Relaxed structures from a DFT study of these cases:
- tricarbonyl(trimethylenemethane)ruthenium adsorbed on a full inhibitor layer of 3-hexyne (bound by hexyne → C6H9* + ½ H2; 3.3 per nm²) on bare Mo(110)
- the reaction Ru(tmm)(CO)3 → Ru(tmm)(CO)2* + CO* (Ru(tmm)(CO)3 = tricarbonyl(trimethylenemethane)ruthenium) at a full inhibitor layer of 3-hexyne (bound by hexyne → C6H9* + ½ H2; 3.3 per nm²) on bare Mo(110)
- the reaction Ru(tmm)(CO)3 → C7H5O3Ru* + H* (by C-H scission; Ru(tmm)(CO)3 = tricarbonyl(trimethylenemethane)ruthenium) at a full inhibitor layer of 3-hexyne (bound by hexyne → C6H9* + ½ H2; 3.3 per nm²) on bare Mo(110)
- tricarbonyl(trimethylenemethane)ruthenium adsorbed on a full inhibitor layer of 3-hexyne (bound by hexyne → C6H9* + ½ H2; 3.3 per nm²), less one molecule per cell, on bare Mo(110)
- the reaction Ru(tmm)(CO)3 → C7H5O3Ru* + H* (by C-H scission; Ru(tmm)(CO)3 = tricarbonyl(trimethylenemethane)ruthenium) at a full inhibitor layer of 3-hexyne (bound by hexyne → C6H9* + ½ H2; 3.3 per nm²), less one molecule per cell, on bare Mo(110)

They can include metastable forms and reference structures, such as a clean host or a free molecule. Learned potentials proposed many of the starting structures, and made any amorphous part.

A slab (C31H42Mo88O3Ru), relaxed in r2SCAN+rVV10 with the first 44 atoms held:
165
Lattice="12.9631 0 0 -6.1003 11.8623 0 0 0 27.5" pbc="T T F"
Mo 6.482 0 6
Mo 9.15 0.539 6
Mo 11.819 1.078 6
Mo 1.525 1.618 6
Mo 4.194 2.157 6
Mo 6.863 2.696 6
Mo 9.532 3.235 6
Mo -0.762 3.774 6
Mo 1.906 4.314 6
Mo 4.575 4.853 6
Mo 7.244 5.392 6
Mo -3.05 5.931 6
Mo -0.381 6.47 6
Mo 2.288 7.01 6
Mo 4.957 7.549 6
Mo 7.625 8.088 6
Mo -2.669 8.627 6
Mo 0 9.166 6
Mo 2.669 9.706 6
Mo 5.338 10.245 6
Mo -4.957 10.784 6
Mo -2.288 11.323 6
Mo 0 0 8.223
Mo 2.669 0.539 8.223
Mo 5.338 1.078 8.223
Mo 8.007 1.618 8.223
Mo 10.676 2.157 8.223
Mo 0.381 2.696 8.223
Mo 3.05 3.235 8.223
Mo 5.719 3.774 8.223
Mo 8.388 4.314 8.223
Mo -1.906 4.853 8.223
Mo 0.763 5.392 8.223
Mo 3.431 5.931 8.223
Mo 6.1 6.47 8.223
Mo 8.769 7.01 8.223
Mo -1.525 7.549 8.223
Mo 1.144 8.088 8.223
Mo 3.813 8.627 8.223
Mo 6.482 9.166 8.223
Mo -3.813 9.706 8.223
Mo -1.144 10.245 8.223
Mo 1.525 10.784 8.223
Mo 4.194 11.323 8.223
Mo 9.156 0.519 10.424
Mo 11.819 1.067 10.402
Mo 6.87 2.706 10.402
Mo 1.897 4.332 10.425
Mo 7.635 8.063 10.433
Mo -2.685 8.656 10.429
Mo 1.512 1.629 10.466
Mo 4.194 2.154 10.462
Mo 9.525 3.229 10.468
Mo -0.753 3.767 10.469
Mo 4.56 4.851 10.477
Mo 7.233 5.405 10.469
Mo 9.912 5.927 10.481
Mo -0.388 6.454 10.458
Mo 2.266 7.01 10.466
Mo 4.951 7.545 10.486
Mo 0.017 9.184 10.453
Mo 2.683 9.696 10.456
Mo 5.357 10.245 10.478
Mo -4.957 10.785 10.476
Mo -2.289 11.345 10.464
Mo 0.382 11.839 10.469
Mo -1.554 7.691 12.536
Mo 5.332 1.138 12.587
Mo 7.967 1.538 12.63
Mo 10.69 2.134 12.599
Mo 0.369 2.711 12.595
Mo 5.712 3.767 12.617
Mo 8.37 4.225 12.636
Mo 1.235 8.105 12.634
Mo 6.501 9.114 12.622
Mo -3.849 9.674 12.552
Mo 4.221 11.28 12.625
Mo 0.08 0.033 12.687
Mo 2.73 0.497 12.676
Mo 2.997 3.203 12.66
Mo 0.62 5.523 12.715
Mo 3.453 5.921 12.657
Mo 6.111 6.42 12.657
Mo 8.787 6.949 12.681
Mo 3.821 8.627 12.663
Mo 1.484 10.791 12.66
Mo -1.995 4.791 12.78
Mo -1.096 10.232 12.775
H -2.208 9.088 13.755
C 9.055 2.618 14.097
C -0.972 6.315 14.064
C -2.405 6.431 14.102
C 5.787 10.788 14.123
C 4.355 0.064 14.202
C 4.03 4.356 14.176
C 5.076 5.306 14.234
C 4.894 9.693 14.209
C 10.062 3.58 14.32
C 0.327 6.677 14.634
H 0.468 7.798 14.604
H 1.034 11.47 14.61
H 3.37 0.341 14.686
C 0.307 10.614 14.663
H 8.674 7.216 14.847
C 8.219 1.732 14.869
C 3.451 3.256 14.89
C 6.769 11.463 14.917
C -1.011 11.088 15.112
H 6.653 3.166 15.216
H 1.393 3.85 15.168
C -3.368 6.688 15.233
H 12.565 0.557 15.331
H 8.741 0.9 15.342
H 4.172 2.545 15.296
H -4.878 9.79 15.315
H 0.696 9.836 15.321
H 6.123 6.781 15.387
H 3.716 8.352 15.403
C 5.697 5.777 15.545
H -0.665 2.549 15.613
H 9.201 5.742 15.606
C 4.43 9.176 15.559
C 7.141 2.331 15.726
C 2.174 3.287 15.685
H 1.817 2.267 15.85
C 10.508 3.734 15.774
H 6.556 5.135 15.768
C -5.268 10.687 15.814
H -1.902 4.664 15.914
H 2.92 10.678 15.927
H 6.35 1.594 15.964
C 0.768 6.233 16.015
H -2.406 8.461 15.977
H 10.87 1.621 16.098
H 1.853 6.139 16.08
H 5.287 8.73 16.08
H -4.426 11.305 16.123
C 11.387 2.576 16.218
H 0.333 5.268 16.275
H 9.622 3.777 16.418
C -2.815 7.532 16.364
C 3.789 10.248 16.43
H -2.613 10.529 16.416
C -1.536 10.628 16.357
H 3.883 6.419 16.552
H 4.497 11.056 16.634
H 7.528 2.688 16.688
H 2.317 3.745 16.674
C 4.756 5.793 16.743
H 7.186 10.366 16.733
H 0.447 6.957 16.773
H -1.003 9.791 16.799
H -2.012 6.993 16.872
H 4.412 4.785 16.974
H -3.587 7.77 17.098
H -1.286 2.678 17.266
H 3.454 9.838 17.384
Ru 5.105 0.607 17.536
H 5.267 6.182 17.626
C 3.272 0.849 17.88
O 2.186 0.881 18.286
C 0.426 11.466 18.301
C 5.518 2.151 18.51
O 1.128 10.775 18.904
O 5.773 3.118 19.087

A slab (C24H36Mo88), relaxed in r2SCAN+rVV10 with the first 44 atoms held:
148
Lattice="12.9631 0 0 -6.1003 11.8623 0 0 0 25" pbc="T T F"
Mo 6.482 0 6
Mo 9.15 0.539 6
Mo 11.819 1.078 6
Mo 1.525 1.618 6
Mo 4.194 2.157 6
Mo 6.863 2.696 6
Mo 9.532 3.235 6
Mo -0.762 3.774 6
Mo 1.906 4.314 6
Mo 4.575 4.853 6
Mo 7.244 5.392 6
Mo -3.05 5.931 6
Mo -0.381 6.47 6
Mo 2.288 7.01 6
Mo 4.957 7.549 6
Mo 7.625 8.088 6
Mo -2.669 8.627 6
Mo 0 9.166 6
Mo 2.669 9.706 6
Mo 5.338 10.245 6
Mo -4.957 10.784 6
Mo -2.288 11.323 6
Mo 0 0 8.223
Mo 2.669 0.539 8.223
Mo 5.338 1.078 8.223
Mo 8.007 1.618 8.223
Mo 10.676 2.157 8.223
Mo 0.381 2.696 8.223
Mo 3.05 3.235 8.223
Mo 5.719 3.774 8.223
Mo 8.388 4.314 8.223
Mo -1.906 4.853 8.223
Mo 0.763 5.392 8.223
Mo 3.431 5.931 8.223
Mo 6.1 6.47 8.223
Mo 8.769 7.01 8.223
Mo -1.525 7.549 8.223
Mo 1.144 8.088 8.223
Mo 3.813 8.627 8.223
Mo 6.482 9.166 8.223
Mo -3.813 9.706 8.223
Mo -1.144 10.245 8.223
Mo 1.525 10.784 8.223
Mo 4.194 11.323 8.223
Mo 9.159 0.533 10.434
Mo 11.821 1.068 10.403
Mo 6.87 2.699 10.408
Mo 1.897 4.331 10.422
Mo 7.635 8.059 10.441
Mo -2.693 8.654 10.423
Mo 0.029 9.192 10.433
Mo -2.288 11.343 10.436
Mo 1.515 1.633 10.462
Mo 4.197 2.151 10.46
Mo 9.527 3.228 10.48
Mo -0.76 3.773 10.477
Mo 4.562 4.848 10.476
Mo 7.235 5.401 10.475
Mo 9.909 5.928 10.504
Mo -0.382 6.465 10.462
Mo 2.276 7.005 10.47
Mo 4.951 7.542 10.488
Mo 2.671 9.699 10.475
Mo 5.352 10.244 10.481
Mo -4.951 10.776 10.472
Mo 0.384 11.861 10.453
Mo -1.494 7.728 12.489
Mo -3.786 9.755 12.542
Mo 2.684 0.541 12.639
Mo 5.302 1.065 12.583
Mo 7.96 1.52 12.628
Mo 10.683 2.145 12.614
Mo 0.347 2.74 12.593
Mo 5.716 3.747 12.6
Mo 6.51 9.109 12.617
Mo -1.119 10.264 12.586
Mo 1.506 10.73 12.637
Mo 4.238 11.268 12.629
Mo 0.063 0.039 12.686
Mo 3.018 3.183 12.661
Mo 8.37 4.214 12.664
Mo 0.636 5.504 12.699
Mo 3.467 5.911 12.668
Mo 6.129 6.407 12.665
Mo 8.832 6.975 12.689
Mo 1.241 8.136 12.693
Mo 3.827 8.62 12.684
Mo -2.013 4.796 12.826
C -0.943 6.319 14.036
C 9.017 2.575 14.125
C -2.362 6.566 14.099
C 5.848 10.767 14.13
C 4.064 4.273 14.167
C 5.094 5.247 14.233
C 4.934 9.689 14.221
C 10.003 3.567 14.339
C 0.363 6.685 14.593
H 0.483 7.819 14.612
C 8.24 1.6 14.864
C 3.499 3.15 14.888
H 8.757 7.318 14.945
C 6.819 11.484 14.915
H 1.447 3.72 15.246
H 8.821 0.766 15.256
H 4.247 2.453 15.27
C -3.198 6.967 15.292
H -4.832 9.806 15.254
H 12.562 0.539 15.377
H 6.553 2.855 15.359
H 6.197 6.679 15.39
H 3.881 8.275 15.447
C 5.736 5.69 15.542
H -2.345 8.946 15.516
C 4.508 9.166 15.583
H -0.74 2.556 15.699
C 2.257 3.182 15.743
C 7.125 2.028 15.79
C 10.44 3.76 15.79
H 6.573 5.015 15.755
C -5.138 10.734 15.755
H 1.914 2.161 15.931
H -1.954 4.684 15.899
H 9.535 6.095 15.909
C 0.83 6.189 15.949
H 2.826 10.483 15.883
H -4.234 11.324 15.933
H 6.432 1.201 15.974
H 1.914 6.067 15.98
C -2.581 8.075 16.136
H 5.402 8.832 16.126
H 10.782 1.652 16.184
H 0.378 5.224 16.179
C 11.301 2.607 16.286
H 9.544 3.846 16.418
C 3.746 10.199 16.402
H 3.941 6.383 16.549
H 4.349 11.099 16.549
H -1.652 7.725 16.592
H 2.427 3.668 16.715
C 4.799 5.738 16.743
H 0.547 6.889 16.744
H 7.409 10.459 16.735
H 7.51 2.359 16.765
H -3.26 8.39 16.932
H 4.425 4.741 16.977
H -1.391 2.743 17.336
H 3.476 9.802 17.383
H 5.32 6.124 17.622

A slab (C31H42Mo88O3Ru), relaxed in r2SCAN+rVV10 with the first 44 atoms held:
165
Lattice="12.9631 0 0 -6.1003 11.8623 0 0 0 27.5" pbc="T T F"
Mo 6.482 0 6
Mo 9.15 0.539 6
Mo 11.819 1.078 6
Mo 1.525 1.618 6
Mo 4.194 2.157 6
Mo 6.863 2.696 6
Mo 9.532 3.235 6
Mo -0.762 3.774 6
Mo 1.906 4.314 6
Mo 4.575 4.853 6
Mo 7.244 5.392 6
Mo -3.05 5.931 6
Mo -0.381 6.47 6
Mo 2.288 7.01 6
Mo 4.957 7.549 6
Mo 7.625 8.088 6
Mo -2.669 8.627 6
Mo 0 9.166 6
Mo 2.669 9.706 6
Mo 5.338 10.245 6
Mo -4.957 10.784 6
Mo -2.288 11.323 6
Mo 0 0 8.223
Mo 2.669 0.539 8.223
Mo 5.338 1.078 8.223
Mo 8.007 1.618 8.223
Mo 10.676 2.157 8.223
Mo 0.381 2.696 8.223
Mo 3.05 3.235 8.223
Mo 5.719 3.774 8.223
Mo 8.388 4.314 8.223
Mo -1.906 4.853 8.223
Mo 0.763 5.392 8.223
Mo 3.431 5.931 8.223
Mo 6.1 6.47 8.223
Mo 8.769 7.01 8.223
Mo -1.525 7.549 8.223
Mo 1.144 8.088 8.223
Mo 3.813 8.627 8.223
Mo 6.482 9.166 8.223
Mo -3.813 9.706 8.223
Mo -1.144 10.245 8.223
Mo 1.525 10.784 8.223
Mo 4.194 11.323 8.223
Mo 9.136 0.529 10.42
Mo 11.823 1.07 10.398
Mo 6.846 2.692 10.43
Mo -0.761 3.781 10.448
Mo 1.904 4.325 10.448
Mo 2.27 6.998 10.446
Mo 7.639 8.08 10.429
Mo -2.676 8.661 10.405
Mo 0.041 9.191 10.436
Mo 2.691 9.687 10.404
Mo 1.522 1.639 10.484
Mo 4.176 2.124 10.521
Mo 9.522 3.23 10.474
Mo 4.563 4.845 10.473
Mo 7.243 5.394 10.469
Mo 9.91 5.934 10.488
Mo -0.383 6.459 10.463
Mo 4.96 7.533 10.462
Mo 5.362 10.244 10.462
Mo -4.949 10.83 10.489
Mo -2.29 11.336 10.477
Mo 0.362 11.858 10.479
Mo -1.549 7.677 12.513
Mo -3.886 9.66 12.542
Mo 10.707 2.15 12.571
Mo 0.325 2.711 12.563
Mo 5.754 3.744 12.644
Mo 3.473 5.951 12.616
Mo 6.161 6.462 12.629
Mo 8.825 6.929 12.646
Mo 1.246 8.13 12.597
Mo 3.829 8.607 12.625
Mo 6.449 9.13 12.621
Mo 1.57 10.736 12.622
Mo 4.215 11.286 12.559
Mo 0.032 0.007 12.688
Mo 8.004 1.611 12.662
Mo 3.008 3.258 12.702
Mo 8.401 4.226 12.672
Mo 0.655 5.531 12.727
Mo -1.199 10.199 12.726
Mo 5.409 1.056 12.77
Mo -1.944 4.818 12.782
Mo 2.682 0.58 13.098
H 1.82 2.257 13.723
C 9.174 2.616 14.139
C 4.185 4.374 14.128
C -0.919 6.336 14.064
C -2.352 6.487 14.14
C 5.108 5.433 14.18
C 4.784 9.698 14.196
C 5.558 10.889 14.182
C 0.175 11.45 14.153
C 10.167 3.596 14.329
C -2.446 9.758 14.311
H 0.427 7.94 14.48
C 0.375 6.802 14.589
O 1.314 10.939 14.588
O -3.572 9.319 14.656
C 8.493 1.61 14.887
C 3.441 3.456 14.904
H -4.183 11.569 14.913
C 2.724 0.46 15.104
H 9.082 0.713 15.069
H 12.57 0.686 15.13
H 3.969 2.544 15.112
H 8.844 7.263 15.105
C 6.42 11.466 15.099
H 6.188 6.91 15.297
H 3.542 8.334 15.309
Ru -1.44 11.25 15.347
H 1.59 4.398 15.368
C -3.234 6.654 15.361
C 5.559 6.029 15.504
C 4.261 9.144 15.517
H -0.526 2.563 15.634
H 9.318 5.683 15.635
H 6.733 2.578 15.659
C 10.659 3.762 15.77
C 2.338 3.779 15.855
H -1.731 4.682 15.867
H 7.207 4.697 15.899
C 7.531 1.92 15.996
H 4.671 6.411 16.02
C 0.825 6.563 16.022
H 5.101 8.658 16.023
H 7.415 9.79 16.031
H 1.914 6.563 16.104
H 2.634 10.46 16.078
H 11.004 1.657 16.163
C 11.527 2.611 16.242
H 1.854 2.856 16.184
H -2.019 8.191 16.31
C 6.928 10.731 16.3
H 7.075 1.001 16.362
H 9.791 3.845 16.435
C 6.321 5.08 16.41
H 0.456 5.611 16.402
C 3.207 0.365 16.469
H 4.655 2.036 16.499
C 3.604 10.152 16.454
C -0.307 10.297 16.504
C -2.552 7.279 16.573
H 4.215 11.049 16.571
H 5.702 4.228 16.698
H 2.7 4.307 16.748
H 0.442 7.351 16.674
H -3.633 10.174 16.709
C 4.408 1.05 16.847
H 8.036 2.404 16.844
H -5.341 11.34 16.869
H -1.831 6.581 17.003
H 6.099 10.487 16.97
C -2.903 10.902 17.012
H -1.137 2.755 17.284
H 6.641 5.591 17.322
H -3.289 7.522 17.343
O 0.315 9.74 17.294
H 3.459 9.706 17.441
H 4.828 0.79 17.813
H -2.436 10.751 17.979

A slab (C31H42Mo88O3Ru), relaxed in r2SCAN+rVV10 with the first 44 atoms held:
165
Lattice="12.9631 0 0 -6.1003 11.8623 0 0 0 27.5" pbc="T T F"
Mo 6.482 0 6
Mo 9.15 0.539 6
Mo 11.819 1.078 6
Mo 1.525 1.618 6
Mo 4.194 2.157 6
Mo 6.863 2.696 6
Mo 9.532 3.235 6
Mo -0.762 3.774 6
Mo 1.906 4.314 6
Mo 4.575 4.853 6
Mo 7.244 5.392 6
Mo -3.05 5.931 6
Mo -0.381 6.47 6
Mo 2.288 7.01 6
Mo 4.957 7.549 6
Mo 7.625 8.088 6
Mo -2.669 8.627 6
Mo 0 9.166 6
Mo 2.669 9.706 6
Mo 5.338 10.245 6
Mo -4.957 10.784 6
Mo -2.288 11.323 6
Mo 0 0 8.223
Mo 2.669 0.539 8.223
Mo 5.338 1.078 8.223
Mo 8.007 1.618 8.223
Mo 10.676 2.157 8.223
Mo 0.381 2.696 8.223
Mo 3.05 3.235 8.223
Mo 5.719 3.774 8.223
Mo 8.388 4.314 8.223
Mo -1.906 4.853 8.223
Mo 0.763 5.392 8.223
Mo 3.431 5.931 8.223
Mo 6.1 6.47 8.223
Mo 8.769 7.01 8.223
Mo -1.525 7.549 8.223
Mo 1.144 8.088 8.223
Mo 3.813 8.627 8.223
Mo 6.482 9.166 8.223
Mo -3.813 9.706 8.223
Mo -1.144 10.245 8.223
Mo 1.525 10.784 8.223
Mo 4.194 11.323 8.223
Mo 9.143 0.528 10.435
Mo 11.835 1.071 10.412
Mo 6.843 2.695 10.425
Mo -0.382 6.474 10.435
Mo 7.627 8.069 10.416
Mo -2.681 8.657 10.399
Mo 0.048 9.206 10.433
Mo 2.682 9.698 10.426
Mo -2.288 11.333 10.449
Mo 6.476 0.002 10.473
Mo 1.524 1.629 10.48
Mo 4.185 2.138 10.473
Mo 9.527 3.222 10.482
Mo -0.749 3.777 10.475
Mo 1.919 4.316 10.472
Mo 4.567 4.862 10.475
Mo 7.249 5.386 10.468
Mo 9.91 5.927 10.483
Mo 2.264 7.004 10.456
Mo 4.95 7.536 10.469
Mo 5.35 10.241 10.474
Mo -4.965 10.804 10.476
Mo -1.516 7.71 12.471
Mo 10.744 2.146 12.585
Mo 0.444 2.629 12.644
Mo 5.717 3.748 12.644
Mo 6.184 6.458 12.635
Mo 8.866 6.924 12.641
Mo 1.212 8.152 12.618
Mo 3.797 8.599 12.629
Mo 6.436 9.13 12.628
Mo -3.938 9.613 12.553
Mo 4.222 11.285 12.601
Mo 2.702 0.547 12.724
Mo 5.373 1.115 12.698
Mo 7.991 1.584 12.668
Mo 3.051 3.299 12.734
Mo 8.405 4.188 12.667
Mo 0.608 5.57 12.701
Mo 3.489 5.959 12.672
Mo -1.257 10.256 12.69
Mo 1.533 10.762 12.677
Mo 6.88 11.826 12.693
Mo -1.981 4.811 12.788
H 1.375 4.097 13.547
C -0.953 6.333 14.041
C 9.214 2.55 14.131
C -2.365 6.565 14.111
C 5.204 5.28 14.157
C 4.727 9.677 14.203
C 5.58 10.818 14.229
C 0.044 11.387 14.174
C 2.31 1.981 14.293
C 10.145 3.59 14.337
C -2.782 10.309 14.305
C 3.906 4.688 14.416
H 0.37 7.929 14.54
H 1.221 2.01 14.606
C 0.336 6.792 14.579
H 6.637 6.879 14.642
O -3.741 9.599 14.68
O 1.09 10.814 14.684
C 8.534 1.537 14.877
H 9.113 0.625 15.017
H 8.855 7.372 15.082
Ru -1.711 11.764 15.052
H 4.949 2.714 15.16
C 5.95 6.126 15.158
C 6.535 11.173 15.169
H -0.129 0.368 15.335
H 3.321 8.429 15.264
C -3.179 6.837 15.354
C 3.081 1.628 15.5
H 2.231 4.2 15.539
C 4.125 9.147 15.505
C 3.217 4.642 15.602
H 7.599 4.804 15.567
H -0.585 2.503 15.7
H 5.249 6.773 15.684
C 4.436 1.991 15.772
C 10.628 3.756 15.781
H 9.457 5.887 15.771
H 6.919 9.169 15.835
H 7.012 2.702 15.858
H -1.736 4.661 15.879
C 0.817 6.432 15.965
H 1.89 6.595 16.047
H -1.87 8.455 15.992
H 4.89 8.566 16.026
C 7.66 1.853 16.055
C 6.836 5.353 16.122
H 2.672 10.661 16.066
H 1.677 0.153 16.169
H 10.911 1.63 16.159
H 0.608 5.385 16.196
C 6.983 10.19 16.215
H 7.036 0.998 16.314
C 11.451 2.573 16.274
C 2.637 0.594 16.362
H 9.751 3.873 16.429
C -2.45 7.641 16.427
C 3.573 10.201 16.461
H -4.959 10.332 16.55
H 6.25 4.629 16.687
H 0.328 7.055 16.721
C -1.013 11.032 16.651
H 4.308 10.985 16.651
H 4.764 1.944 16.804
H 7.33 6.026 16.828
H 8.275 2.089 16.935
C 3.628 4.972 17.003
H -1.769 6.991 16.977
H 4.272 5.844 17.099
H -3.158 8.074 17.136
H 6.33 10.268 17.094
H -1.252 2.697 17.329
H 2.973 0.581 17.392
H 3.319 9.735 17.417
H 4.162 4.126 17.452
H 2.742 5.139 17.618
O -0.576 10.534 17.592

A slab (C24H36Mo88), relaxed in r2SCAN+rVV10 with the first 44 atoms held:
148
Lattice="12.9631 0 0 -6.1003 11.8623 0 0 0 25" pbc="T T F"
Mo 6.482 0 6
Mo 9.15 0.539 6
Mo 11.819 1.078 6
Mo 1.525 1.618 6
Mo 4.194 2.157 6
Mo 6.863 2.696 6
Mo 9.532 3.235 6
Mo -0.762 3.774 6
Mo 1.906 4.314 6
Mo 4.575 4.853 6
Mo 7.244 5.392 6
Mo -3.05 5.931 6
Mo -0.381 6.47 6
Mo 2.288 7.01 6
Mo 4.957 7.549 6
Mo 7.625 8.088 6
Mo -2.669 8.627 6
Mo 0 9.166 6
Mo 2.669 9.706 6
Mo 5.338 10.245 6
Mo -4.957 10.784 6
Mo -2.288 11.323 6
Mo 0 0 8.223
Mo 2.669 0.539 8.223
Mo 5.338 1.078 8.223
Mo 8.007 1.618 8.223
Mo 10.676 2.157 8.223
Mo 0.381 2.696 8.223
Mo 3.05 3.235 8.223
Mo 5.719 3.774 8.223
Mo 8.388 4.314 8.223
Mo -1.906 4.853 8.223
Mo 0.763 5.392 8.223
Mo 3.431 5.931 8.223
Mo 6.1 6.47 8.223
Mo 8.769 7.01 8.223
Mo -1.525 7.549 8.223
Mo 1.144 8.088 8.223
Mo 3.813 8.627 8.223
Mo 6.482 9.166 8.223
Mo -3.813 9.706 8.223
Mo -1.144 10.245 8.223
Mo 1.525 10.784 8.223
Mo 4.194 11.323 8.223
Mo 9.153 0.535 10.437
Mo 11.823 1.068 10.396
Mo 6.862 2.706 10.409
Mo 1.907 4.324 10.435
Mo 7.637 8.06 10.439
Mo -2.69 8.655 10.425
Mo 0.027 9.194 10.437
Mo -2.287 11.345 10.436
Mo 1.517 1.633 10.466
Mo 4.207 2.149 10.453
Mo 9.519 3.231 10.479
Mo -0.765 3.772 10.471
Mo 4.564 4.845 10.479
Mo 7.236 5.397 10.484
Mo 9.906 5.929 10.509
Mo -0.383 6.465 10.459
Mo 2.271 7.011 10.46
Mo 4.953 7.54 10.484
Mo 2.671 9.699 10.476
Mo 5.35 10.245 10.481
Mo -4.953 10.772 10.467
Mo 0.384 11.858 10.454
Mo -1.487 7.732 12.498
Mo -3.788 9.754 12.54
Mo 2.678 0.544 12.626
Mo 5.3 1.065 12.587
Mo 7.975 1.511 12.623
Mo 10.705 2.147 12.597
Mo 0.34 2.743 12.604
Mo 5.696 3.737 12.628
Mo 3.462 5.935 12.641
Mo 6.511 9.106 12.614
Mo -1.119 10.267 12.59
Mo 1.505 10.732 12.644
Mo 4.243 11.264 12.627
Mo 0.062 0.038 12.687
Mo 2.963 3.211 12.686
Mo 8.372 4.192 12.686
Mo 0.637 5.496 12.681
Mo 6.144 6.409 12.662
Mo 8.84 6.97 12.688
Mo 1.246 8.129 12.689
Mo 3.828 8.622 12.682
Mo -2.018 4.799 12.826
C -0.933 6.3 14.037
C 9.056 2.539 14.124
C -2.349 6.568 14.108
C 5.848 10.759 14.13
C 4.085 4.279 14.153
C 5.048 5.314 14.205
C 4.928 9.686 14.227
C 10.033 3.542 14.339
C 0.381 6.631 14.6
H 0.516 7.752 14.693
C 8.411 1.448 14.836
C 3.197 3.442 14.923
C 6.832 11.46 14.914
H 8.775 7.287 14.987
H 9.11 0.674 15.151
H -4.857 9.749 15.229
H 4.469 1.726 15.308
H 6.121 6.833 15.27
C -3.167 6.964 15.315
H 12.596 0.516 15.387
H 2.346 3.962 15.351
H 6.575 2.387 15.457
C 5.553 5.916 15.504
H 3.882 8.286 15.481
H -2.373 8.971 15.505
H -0.642 2.583 15.641
C 4.5 9.186 15.599
H 7.284 4.65 15.745
C -5.132 10.682 15.738
C 7.302 1.668 15.832
C 3.666 2.294 15.784
C 10.501 3.732 15.781
H -1.918 4.671 15.884
H 0.633 4.931 15.899
C 0.88 5.995 15.882
H 9.6 6.093 15.945
H 2.797 10.483 15.884
H -4.211 11.247 15.907
H 6.776 0.73 16.031
H 2.841 1.601 15.97
H 1.965 6.097 15.975
H 4.689 6.25 16.091
C -2.55 8.092 16.133
H 10.92 1.636 16.16
H 5.395 8.874 16.152
C 11.411 2.606 16.251
C 6.43 4.994 16.336
H 9.62 3.787 16.432
C 3.725 10.221 16.401
H -1.588 7.776 16.543
H 4.315 11.132 16.533
H 5.875 4.115 16.667
H 7.422 10.412 16.722
H 7.685 2.048 16.791
H 4.035 2.636 16.762
H 0.421 6.455 16.767
H -3.201 8.381 16.959
H 6.806 5.515 17.22
H -1.262 2.749 17.295
H 3.466 9.836 17.39
